Relaxed point defects in SbOF3 (P21/m)

Each is one defect in a periodic cell, named by the atoms that it adds and removes. Nearby atoms may have rearranged, and its site needn't be the most stable one. Unless it was free, the lattice is the bulk crystal's, which may come from another functional.

Sb in place of one F atom (F35O12Sb13, charge +6), loosely relaxed in r2SCAN+rVV10:
60
Lattice="-5.7918 7.82 0.0346 8.0582 0 5.6571 3.5254 7.82 -5.7264" pbc="T T T"
Sb 2.263 8.836 -5.144
F 0.215 10.845 -4.974
F 1.147 8.792 -3.684
F 1.204 12.985 -3.666
F 3.65 8.828 -3.581
Sb 5.555 8.827 -3.635
F -1.824 12.877 -3.526
F 2.44 6.782 -2.401
F 5.568 7.413 -2.368
F -0.357 10.768 -2.419
F 2.426 10.877 -2.382
F -0.326 6.72 -2.323
F 5.574 10.229 -2.345
F 2.285 14.641 -2.024
F -3.44 10.489 -1.801
Sb 0.666 2.955 -1.161
Sb 1.01 10.85 -1.192
Sb 1.082 6.741 -1.137
F 9.069 8.822 -0.855
O 0.855 8.788 -0.799
F 3.618 4.742 -0.746
O 6.331 4.932 -0.717
F 3.79 8.901 -0.657
F -2.069 5.048 -0.578
Sb 6.908 6.831 -0.627
Sb 6.939 10.778 -0.602
O 0.671 4.828 -0.544
F 3.661 12.652 -0.522
O 6.404 12.732 -0.53
O 6.538 8.806 -0.373
F 2.255 6.852 0.327
O -0.567 10.604 0.318
O -0.654 2.921 0.394
O 5.201 6.827 0.417
O -0.404 6.964 0.436
F 2.041 10.725 0.385
O 5.117 14.719 0.38
O 5.333 10.769 0.574
F 2.047 2.352 0.749
Sb 4.769 4.815 0.711
F 8.17 6.751 0.731
F -3.766 7.466 0.771
Sb -0.903 4.979 0.873
Sb -0.071 8.824 0.921
Sb 4.832 8.785 0.89
Sb 4.835 12.717 0.928
F 3.356 4.751 1.916
F 3.965 0.98 1.994
F 6.063 4.834 2.031
F 3.358 8.826 2.035
F 9.321 4.636 2.195
F 0.41 4.81 2.157
F 6.044 8.704 2.286
F 0.746 8.774 2.545
F 7.498 3.114 3.149
F 1.833 6.615 3.175
F 4.505 3.064 3.639
F 4.626 6.985 3.847
Sb 2.961 6.817 4.601
O 8.34 0.981 4.877

Sb in place of one F atom (F35O12Sb13, charge -4), loosely relaxed in r2SCAN+rVV10:
60
Lattice="-5.7918 7.82 0.0346 8.0582 0 5.6571 3.5254 7.82 -5.7264" pbc="T T T"
Sb 1.958 8.706 -5.012
F 3.979 8.77 -3.77
F 1.065 12.843 -3.656
F -1.818 12.474 -3.605
F -0.727 6.817 -2.466
F 3.15 6.756 -2.394
F 1.782 8.66 -2.383
F 5.562 10.659 -2.39
F 0.318 10.842 -2.38
F 5.588 6.864 -2.305
F 3.009 10.591 -1.957
F 2.371 14.469 -1.984
Sb 3.818 8.502 -1.843
F -3.653 10.931 -1.836
Sb 0.726 6.899 -1.221
F 9.286 8.794 -1.137
Sb 6.812 10.687 -0.97
Sb 6.762 6.84 -0.785
O 0.009 8.797 -0.793
Sb 0.676 2.85 -0.723
F 3.569 4.969 -0.674
O 6.589 8.768 -0.738
Sb 1.242 10.588 -0.742
O 6.396 12.667 -0.718
F -2.349 4.823 -0.565
O 6.439 4.891 -0.586
O 0.373 4.771 -0.506
F -2.652 8.779 -0.483
O 0.239 0.933 -0.435
F 3.43 12.551 -0.443
F 2.511 8.2 -0.013
O 5.306 10.743 0.301
O 5.089 14.504 0.29
O 4.912 2.931 0.443
O -0.824 6.828 0.458
O 5.24 6.77 0.478
F 8.044 10.62 0.483
O -0.844 2.921 0.627
F -3.843 6.846 0.557
F 8.05 6.956 0.619
F 1.921 2.875 0.697
Sb 4.856 4.857 0.704
Sb -1.179 8.806 0.714
Sb -1.08 4.903 0.827
Sb 4.891 12.614 0.755
Sb 4.518 9.039 1.467
F 3.311 10.645 1.532
F 3.405 4.998 1.899
F 0.282 8.808 1.917
F 3.43 0.892 2.127
F 6.11 4.708 2.101
F 9.462 5.252 2.099
F 0.198 4.924 2.207
F 6.091 9.389 2.522
F 3.522 8.603 3.187
F 1.829 6.728 3.319
F 7.505 2.856 3.517
F 4.626 3.045 3.469
F 4.584 6.513 3.624
Sb 3.089 6.901 4.696

Sb in place of one F atom (F35O12Sb13, charge +3, atomic moments summing to 0.8 μB), loosely relaxed in r2SCAN+rVV10:
60
Lattice="-5.7918 7.82 0.0346 8.0582 0 5.6571 3.5254 7.82 -5.7264" pbc="T T T"
Sb 2.078 8.813 -4.934
F 0.816 8.753 -3.516
Sb 5.021 8.856 -3.473
F -1.972 12.752 -3.468
F 1.195 12.84 -3.544
F 2.368 6.902 -2.26
F 5.565 7.13 -2.298
F 2.373 10.625 -2.299
F -0.336 10.795 -2.275
F -0.339 6.717 -2.168
F 5.562 10.546 -2.241
F 2.359 14.654 -2.098
F -3.512 10.61 -1.894
Sb 1.014 10.773 -1.011
Sb 0.726 2.899 -0.933
Sb 1.043 6.772 -0.937
Sb 6.861 6.839 -0.803
F 3.834 8.83 -0.805
F 9.074 8.833 -0.813
F 3.66 4.798 -0.68
O 6.409 4.92 -0.658
Sb 6.86 10.807 -0.737
O 0.309 0.979 -0.617
O 0.696 8.779 -0.614
F 3.637 12.639 -0.619
O 0.656 4.829 -0.454
F -2.17 5.091 -0.452
O 6.483 8.817 -0.504
O 6.381 12.732 -0.501
F -2.135 8.736 -0.401
F 2.335 6.84 0.411
O 5.223 6.841 0.399
F 2.234 10.743 0.402
O -0.744 2.966 0.5
O -0.485 10.745 0.458
O 5.257 10.745 0.51
O 5.04 14.645 0.467
F 8.079 6.82 0.617
O -0.397 6.854 0.598
F 1.876 2.562 0.732
F 8.102 10.783 0.662
Sb 4.838 4.862 0.769
F -3.938 7.223 0.788
Sb -0.72 8.803 0.803
Sb 4.831 8.783 0.813
Sb -0.932 4.937 0.945
Sb 4.763 12.688 0.88
F 3.34 8.804 1.911
F 3.413 4.812 1.966
F 3.523 1.032 2.125
F 9.188 4.752 2.097
F 6.107 4.956 2.114
F 6.035 8.736 2.22
F 0.357 4.756 2.271
F 0.303 8.871 2.332
F 7.567 3.022 3.341
F 1.824 6.742 3.368
F 4.598 3.098 3.644
F 4.549 6.908 3.768
Sb 3.007 6.877 4.782

Sb in place of one F atom (F35O12Sb13, charge +5, atomic moments summing to 0.9 μB), loosely relaxed in r2SCAN+rVV10:
60
Lattice="-5.7918 7.82 0.0346 8.0582 0 5.6571 3.5254 7.82 -5.7264" pbc="T T T"
Sb 2.22 8.834 -5.143
F 1.05 8.784 -3.72
F 1.182 12.977 -3.676
F 3.541 8.826 -3.58
Sb 5.511 8.844 -3.559
F -1.845 12.893 -3.526
F 2.435 6.791 -2.369
F -0.361 10.762 -2.428
F 2.405 10.868 -2.374
F -0.318 6.71 -2.316
F 5.576 7.207 -2.306
F 5.556 10.465 -2.247
F 2.336 14.622 -2.057
F -3.42 10.497 -1.847
Sb 0.991 10.834 -1.18
Sb 1.075 6.731 -1.109
Sb 0.751 2.929 -1.04
F 9.064 8.82 -0.887
O 0.834 8.779 -0.799
F 3.627 4.738 -0.708
Sb 6.877 6.829 -0.726
F 3.827 8.877 -0.693
Sb 6.891 10.795 -0.685
O 0.549 12.734 -0.682
F -2.067 5.096 -0.583
O 0.688 4.829 -0.5
F 3.655 12.613 -0.539
O 6.409 12.745 -0.514
O 6.518 8.807 -0.448
F 2.266 6.874 0.339
O -0.545 10.612 0.32
O -0.697 2.931 0.417
O 5.226 6.816 0.433
F 2.047 10.69 0.382
O 5.071 14.713 0.383
O -0.379 6.952 0.451
O 5.332 10.767 0.574
F 8.213 10.847 0.623
F 1.947 2.431 0.686
Sb 4.806 4.821 0.732
F 8.113 6.748 0.663
F -3.851 7.402 0.721
Sb -0.914 4.971 0.874
Sb -0.055 8.824 0.947
Sb 4.864 8.783 0.87
Sb 4.827 12.717 0.911
F 4.026 0.976 1.91
F 3.39 4.758 1.934
F 3.39 8.818 2.001
F 6.099 4.79 2.052
F 9.308 4.683 2.175
F 0.382 4.822 2.182
F 6.09 8.709 2.254
F 0.853 8.791 2.522
F 7.607 3.115 3.242
F 1.895 6.624 3.25
F 4.547 3.054 3.617
F 4.63 6.998 3.806
Sb 3.02 6.845 4.686
O 8.321 0.984 4.909

Sb in place of one F atom (F35O12Sb13, charge -3, atomic moments summing to 0.9 μB), loosely relaxed in r2SCAN+rVV10:
60
Lattice="-5.7918 7.82 0.0346 8.0582 0 5.6571 3.5254 7.82 -5.7264" pbc="T T T"
Sb 1.962 8.728 -5.07
F 4.082 8.855 -3.881
F 1.123 12.784 -3.636
F -1.803 12.467 -3.545
F 3.158 6.841 -2.523
F -0.531 6.803 -2.393
F 5.56 6.921 -2.26
F 1.791 8.706 -2.346
F 5.554 10.676 -2.343
F 0.147 10.858 -2.344
F 2.979 10.661 -2.083
Sb 3.833 8.611 -2.002
F -3.642 10.794 -1.964
F 2.335 14.437 -1.937
F 9.239 8.782 -1.157
Sb 0.835 6.88 -1.076
Sb 6.823 10.698 -0.93
Sb 0.691 2.856 -0.816
Sb 1.191 10.655 -0.778
Sb 6.74 6.888 -0.743
O 0.116 8.811 -0.689
O 6.541 8.794 -0.729
O 0.267 0.916 -0.574
O 0.375 4.781 -0.579
F 3.501 5.07 -0.607
O 6.419 12.646 -0.638
F -2.361 4.836 -0.549
O 6.336 4.983 -0.527
F -2.577 8.771 -0.504
F 3.458 12.539 -0.395
F 2.708 8.159 0.286
O 5.323 10.729 0.372
O 5.101 14.501 0.351
O -0.814 2.916 0.536
O 4.932 2.975 0.459
O -0.779 6.831 0.477
F 8.073 10.58 0.506
F 1.949 2.904 0.592
F -3.831 6.854 0.618
O 5.176 6.888 0.57
F 8.03 6.994 0.657
Sb -1.157 8.824 0.747
Sb -1.055 4.898 0.805
Sb 4.79 4.902 0.771
Sb 4.901 12.611 0.825
Sb 4.415 8.945 1.258
F 3.21 10.495 1.38
F 3.353 5.008 1.976
F 0.256 8.829 1.995
F 3.41 0.919 2.125
F 0.262 4.911 2.141
F 6.058 4.815 2.152
F 9.444 5.13 2.166
F 5.983 9.028 2.357
F 3.432 8.474 2.833
F 7.514 2.873 3.435
F 1.82 6.648 3.404
F 4.617 3.06 3.492
F 4.601 6.576 3.688
Sb 3.095 6.842 4.763

Sb in place of one O atom (F36O11Sb13, charge +1), loosely relaxed in r2SCAN+rVV10:
60
Lattice="-5.7918 7.82 0.0346 8.0582 0 5.6571 3.5254 7.82 -5.7264" pbc="T T T"
Sb 2.69 8.89 -4.834
F 1.109 12.972 -3.811
F 1.259 8.806 -3.602
F 3.838 8.891 -3.371
F -1.824 12.652 -3.385
F 1.905 6.123 -3.094
F -0.36 10.884 -2.54
F 2.456 11.329 -2.485
F -0.613 6.611 -2.413
F 5.473 6.771 -2.198
F 5.53 10.92 -2.149
F 2.372 14.578 -2.12
F -3.435 10.979 -1.961
Sb 0.97 6.896 -1.45
Sb 1.087 10.61 -1.369
Sb 6.8 6.681 -0.889
F -2.495 8.876 -0.942
Sb 6.86 10.783 -0.852
Sb 1 3.1 -0.732
F -2.093 4.895 -0.676
F 3.618 5.045 -0.631
O 6.537 8.738 -0.63
F 9.573 8.784 -0.643
O 0.627 12.531 -0.564
F 3.919 12.811 -0.585
O 0.673 1.055 -0.506
O 0.647 5.05 -0.528
F 3.71 8.767 -0.384
O 6.584 12.722 -0.339
O -0.808 7.141 0.291
O -0.917 10.537 0.396
O 5.353 6.748 0.542
F 8.074 6.733 0.493
O 5.412 10.705 0.55
F 8.172 10.675 0.482
O -0.508 3.067 0.598
O 5.374 14.727 0.589
F 2.244 2.963 0.671
Sb 4.867 4.68 0.735
F -3.423 7.102 0.659
Sb -0.946 5.164 0.78
Sb 5.159 8.735 0.816
Sb -1.722 8.816 0.756
F 1.788 7.45 1.008
Sb 4.872 12.7 1.023
F 1.659 10.085 1.064
F 3.348 11.855 1.694
F 3.502 4.941 1.983
F 6.138 4.564 2.084
F 0.367 5.302 2.085
F 2.921 1.08 2.166
F -0.433 8.741 2.237
F 6.418 8.731 2.175
F 3.846 8.827 2.229
Sb 1.627 8.747 2.448
F 4.654 2.955 3.558
F 7.737 3.079 3.571
F 2.027 6.644 3.601
F 4.623 6.753 3.661
Sb 3.317 6.794 4.977

Sb in place of one O atom (F36O11Sb13, charge +3), loosely relaxed in r2SCAN+rVV10:
60
Lattice="-5.7918 7.82 0.0346 8.0582 0 5.6571 3.5254 7.82 -5.7264" pbc="T T T"
Sb 2.664 8.882 -4.931
F 1.234 8.735 -3.746
F 1.162 12.7 -3.698
F 3.905 8.879 -3.555
F -1.902 12.789 -3.409
F -0.434 10.629 -2.47
F -0.4 6.666 -2.405
F 5.445 6.673 -2.249
F 5.524 10.898 -2.175
F 2.338 14.591 -2.247
F -3.405 10.927 -2.022
F 2.366 6.787 -1.883
F 2.344 10.69 -1.935
Sb 0.757 7.309 -1.093
Sb 6.8 6.647 -0.985
F -2.325 8.814 -1.026
Sb 0.73 10.48 -1.032
Sb 6.887 10.746 -0.925
Sb 1.057 3.235 -0.779
F 9.612 8.829 -0.813
O 6.531 8.71 -0.668
F 3.857 12.621 -0.658
F -2.121 4.926 -0.616
F 3.563 4.891 -0.581
O -5.14 8.874 -0.626
O 0.559 12.445 -0.573
O 6.586 12.745 -0.456
O 0.659 5.155 -0.428
F 3.722 8.753 -0.441
O -0.853 10.498 0.338
F 8.073 6.666 0.375
O -0.849 7.097 0.37
F 8.152 10.663 0.447
O -0.463 3.053 0.518
O 5.349 6.72 0.476
O 5.427 10.705 0.534
O 5.317 14.706 0.469
F 2.329 2.737 0.59
F -3.432 7.189 0.643
F 1.738 10.195 0.704
Sb 4.84 4.771 0.778
Sb -0.947 5.077 0.835
F 1.722 7.485 0.844
Sb 5.145 8.72 0.763
Sb -1.874 8.786 0.781
Sb 4.95 12.674 0.852
F 9.259 4.789 1.933
F 3.463 4.921 2.023
F 6.142 4.539 2.076
F -0.427 8.794 2.135
F 0.312 5.124 2.202
F 6.35 8.644 2.155
F 3.777 8.815 2.153
F 2.955 1.048 2.311
Sb 1.619 8.835 2.444
F 2.028 6.846 3.44
F 4.688 2.959 3.501
F 7.839 3.126 3.459
F 4.641 6.741 3.616
Sb 3.312 6.844 4.896

Sb in place of one O atom (F36O11Sb13, charge +5), loosely relaxed in r2SCAN+rVV10:
60
Lattice="-5.7918 7.82 0.0346 8.0582 0 5.6571 3.5254 7.82 -5.7264" pbc="T T T"
Sb 2.561 8.731 -4.831
F 1.075 8.785 -3.738
F 1.141 12.501 -3.542
F 3.788 8.838 -3.448
F -1.804 12.719 -3.373
F -0.506 6.704 -2.567
F -0.309 10.455 -2.435
F 2.28 14.68 -2.365
F 5.389 6.833 -2.222
F 5.341 10.872 -2.179
F 2.233 7.221 -2.048
F 2.424 10.694 -2.047
F -3.45 11.044 -2.024
Sb 0.714 6.608 -1.202
Sb 0.852 10.971 -1.118
Sb 6.806 6.899 -1.035
Sb 6.771 10.811 -1.003
F -2.546 8.906 -0.909
Sb 1.039 2.867 -0.792
F 9.65 8.762 -0.785
O 0.466 4.813 -0.577
O 6.389 4.931 -0.601
F -2.184 4.962 -0.568
F 3.646 5.096 -0.634
O 6.437 8.832 -0.649
O 6.435 12.724 -0.485
O 0.71 0.935 -0.421
F 3.634 12.493 -0.344
O -0.694 7.212 0.102
F 3.587 8.698 0.133
O -0.766 10.666 0.177
F 8.113 6.856 0.292
F 8.097 10.719 0.322
F 1.775 7.013 0.419
F 1.685 10.135 0.395
O -0.53 2.894 0.531
F 2.289 3.006 0.604
O 5.435 6.851 0.576
O 5.388 10.73 0.608
O 5.309 14.624 0.56
F -3.353 6.924 0.717
Sb -1.572 8.901 0.679
Sb 4.812 4.959 0.815
Sb -1.057 4.755 0.884
Sb 5.274 8.799 0.985
Sb 4.931 12.668 0.99
F 3.391 5.106 2.001
F 3.058 1.094 2.066
F 6.122 4.535 2.05
F 0.278 5.268 2.054
Sb 1.93 8.528 2.063
F -0.184 8.875 2.062
F 9.356 5.093 2.231
F 6.582 8.732 2.257
F 4.043 8.812 2.533
F 7.858 2.591 3.382
F 4.519 3.006 3.37
F 2.062 6.965 3.542
F 4.644 6.659 3.682
Sb 3.379 6.789 5.03

Sb in place of one O atom (F36O11Sb13, charge -1), loosely relaxed in r2SCAN+rVV10:
60
Lattice="-5.7918 7.82 0.0346 8.0582 0 5.6571 3.5254 7.82 -5.7264" pbc="T T T"
Sb 2.666 8.886 -4.885
F 1.177 12.729 -3.675
F 1.314 8.823 -3.589
F 3.965 8.843 -3.552
F -1.825 12.662 -3.59
F 6.657 8.544 -3.093
F -0.517 10.486 -2.765
F -0.53 7.307 -2.572
F 5.475 10.822 -2.323
F 2.689 11.162 -2.322
F 2.572 6.227 -2.128
F 5.426 6.56 -2.066
Sb -1.493 8.953 -2.024
F 2.318 14.59 -2.032
F -3.352 10.732 -1.871
F 2.684 8.705 -1.324
Sb 1.388 10.639 -1.056
Sb 1.345 7.048 -0.963
Sb 6.682 10.615 -0.917
Sb 0.926 3.103 -0.763
Sb 6.75 6.779 -0.754
F 3.712 12.839 -0.68
F -2.101 5.061 -0.603
O 6.403 8.712 -0.641
F 9.483 8.823 -0.621
O 6.467 12.73 -0.648
O 0.65 1.067 -0.512
F 3.909 4.534 -0.498
O 0.565 5.059 -0.535
O 0.851 12.543 -0.398
F -2.548 9.022 0.274
F 8.052 10.783 0.345
O 5.207 10.794 0.39
O -0.626 3.055 0.544
F 2.589 10.535 0.506
O 5.247 14.713 0.483
O 5.314 6.612 0.626
F 2.564 6.898 0.607
F 8.081 6.881 0.573
Sb 4.182 8.652 0.609
F 2.024 3.218 0.745
F -3.675 6.813 0.717
O -0.838 7.128 0.726
Sb 4.922 12.699 0.742
Sb 5.116 4.665 0.947
Sb -0.93 5.155 0.866
O -0.517 10.491 0.879
Sb -1.176 8.833 1.607
F 5.969 8.822 1.81
F 9.296 4.807 1.924
F 0.423 5.164 2.147
F 3.725 4.854 2.2
F 6.371 4.735 2.33
F 3.516 8.831 2.418
F 0.437 8.629 2.523
F 7.844 3.004 3.434
F 2.121 6.869 3.42
F 4.537 2.638 3.463
F 4.81 7.091 3.786
Sb 3.267 6.864 4.876

Sb in place of one O atom (F36O11Sb13, charge +2, atomic moments summing to 0.9 μB), loosely relaxed in r2SCAN+rVV10:
60
Lattice="-5.7918 7.82 0.0346 8.0582 0 5.6571 3.5254 7.82 -5.7264" pbc="T T T"
Sb 2.661 8.889 -4.865
F 1.109 12.798 -3.735
F 1.236 8.783 -3.649
F 3.879 8.867 -3.469
F -1.885 12.734 -3.427
F -0.471 6.505 -2.517
F -0.491 10.813 -2.522
F 2.357 6.559 -2.263
F 5.457 6.7 -2.23
F 5.518 10.895 -2.18
F 2.378 10.982 -2.185
F 2.355 14.569 -2.198
F -3.449 10.926 -1.999
Sb 0.821 7.106 -1.298
Sb 0.822 10.508 -1.217
Sb 6.804 6.622 -0.953
F -2.39 8.846 -0.975
Sb 6.872 10.743 -0.918
Sb 1.023 3.191 -0.74
O 6.54 8.707 -0.666
F 9.571 8.817 -0.701
F 3.864 12.651 -0.668
O 0.647 1.07 -0.567
F -2.097 4.899 -0.639
F 3.592 4.933 -0.596
O 0.585 12.455 -0.568
O 6.571 12.738 -0.451
O 0.665 5.134 -0.433
F 3.729 8.723 -0.426
F 8.08 6.682 0.411
O -0.878 7.089 0.38
O -0.865 10.5 0.394
O 5.362 6.706 0.5
O 5.409 10.69 0.522
F 8.135 10.684 0.457
O 5.31 14.704 0.523
F 2.293 2.849 0.636
O -0.491 3.064 0.581
F -3.466 7.141 0.661
Sb 4.848 4.701 0.771
Sb -0.963 5.116 0.837
Sb 5.167 8.696 0.774
Sb -1.792 8.782 0.791
F 1.813 10.213 0.812
F 1.76 7.51 0.918
Sb 4.944 12.667 0.854
F 9.227 4.659 1.881
F 3.482 4.939 2.019
F 6.145 4.535 2.085
F 6.413 8.664 2.14
F 0.308 5.153 2.193
F -0.405 8.759 2.197
F 3.85 8.817 2.187
F 2.942 1.061 2.264
Sb 1.658 8.883 2.347
F 4.672 2.949 3.508
F 7.784 3.165 3.531
F 2.01 6.823 3.511
F 4.63 6.753 3.647
Sb 3.295 6.853 4.924

Sb in place of one O atom (F36O11Sb13, charge +4, atomic moments summing to 0.8 μB), loosely relaxed in r2SCAN+rVV10:
60
Lattice="-5.7918 7.82 0.0346 8.0582 0 5.6571 3.5254 7.82 -5.7264" pbc="T T T"
Sb 2.562 8.83 -4.978
F 1.101 8.894 -3.85
F 3.853 8.743 -3.656
F 1.094 12.495 -3.573
F -1.915 12.854 -3.556
F -0.424 6.576 -2.377
F 5.383 10.797 -2.288
F 2.279 14.63 -2.314
F 5.397 6.767 -2.162
F 2.527 10.583 -2.061
F 2.275 6.998 -2.006
F -3.396 11.066 -1.942
F 0.246 8.781 -1.1
Sb 0.902 10.838 -1.14
Sb 6.763 10.793 -1.053
Sb 0.751 6.849 -0.981
Sb 6.816 6.831 -0.97
F -2.529 8.815 -0.952
Sb 1.078 3.087 -0.69
O 6.506 8.805 -0.655
O -5.168 8.883 -0.692
F 3.659 12.593 -0.66
O 6.408 12.751 -0.651
F -2.128 4.889 -0.588
F 3.654 5.117 -0.586
O 6.451 4.876 -0.516
O 0.647 4.997 -0.332
F 3.734 8.724 -0.281
F 8.18 6.896 0.31
O -0.852 7.005 0.344
O -0.827 10.661 0.257
F 8.061 10.761 0.298
O 5.211 14.71 0.311
F 1.774 10.304 0.54
O 5.352 10.771 0.472
O -0.507 2.991 0.551
O 5.463 6.842 0.632
F -3.533 6.925 0.616
F 1.699 7.425 0.613
F 2.346 2.873 0.682
Sb -1.629 8.876 0.67
Sb 4.852 4.906 0.831
Sb 4.857 12.71 0.771
Sb -1.051 4.961 0.929
Sb 5.195 8.815 0.868
F 9.238 4.862 1.944
F 3.423 5.021 2.02
F 3.006 0.931 2.06
F 6.128 4.535 2.124
F -0.311 8.81 2.088
F 0.237 5.116 2.248
F 6.45 8.931 2.224
F 3.863 8.939 2.299
Sb 1.71 8.996 2.52
F 4.547 2.943 3.349
F 2.053 6.988 3.341
F 7.859 3.126 3.49
F 4.652 6.738 3.556
F 6.13 1.099 4.743
Sb 3.319 6.822 4.84
